Relaxed crystal structures

Ca3Mn2O7 (Cmc21), relaxed in r2SCAN+U+rVV10:
{"group": "Cmc2_1", "cell": {"a": 19.303, "b": 5.226, "c": 5.222}, "sites": [["Ca", "4a", 0, 0.2527, 0], ["Ca", "8b", 0.1868, 0.2558, 0.9458], ["Mn", "8b", 0.098, 0.2492, 0.4699], ["O", "4a", 0, 0.1946, 0.4621], ["O", "8b", 0.0869, 0.4613, 0.759], ["O", "8b", 0.1074, 0.0379, 0.1826], ["O", "8b", 0.1957, 0.2896, 0.4745]]}

Mn2Ti3O8 (C2/m), relaxed in r2SCAN+U+rVV10:
{"group": "C2/m", "cell": {"a": 10.527, "b": 5.972, "c": 4.99, "beta": 111.25}, "sites": [["Mn", "4i", 0.2795, 0, 0.8444], ["Ti", "2a", 0, 0, 0], ["Ti", "4h", 0, 0.2662, 0.5], ["O", "4i", 0.1049, 0, 0.4144], ["O", "4i", 0.3945, 0, 0.569], ["O", "8j", 0.1118, 0.2247, 0.9028]]}

MnSn2O6 (P42/mnm), relaxed in r2SCAN+U+rVV10:
{"group": "P4_2/mnm", "cell": {"a": 4.627, "c": 9.296}, "sites": [["Mn", "2a", 0, 0, 0], ["Sn", "4e", 0, 0, 0.3339], ["O", "4f", 0.2926, 0.2926, 0], ["O", "8j", 0.3122, 0.3122, 0.3426]]}

MnSn2O6 (Pbcn), relaxed in r2SCAN+U+rVV10:
{"group": "Pbcn", "cell": {"a": 13.749, "b": 5.592, "c": 5.069}, "sites": [["Mn", "4c", 0, 0.1439, 0.25], ["Sn", "8d", 0.1613, 0.3288, 0.7306], ["O", "8d", 0.0829, 0.3758, 0.3937], ["O", "8d", 0.0726, 0.0998, 0.9303], ["O", "8d", 0.2576, 0.1018, 0.5577]]}
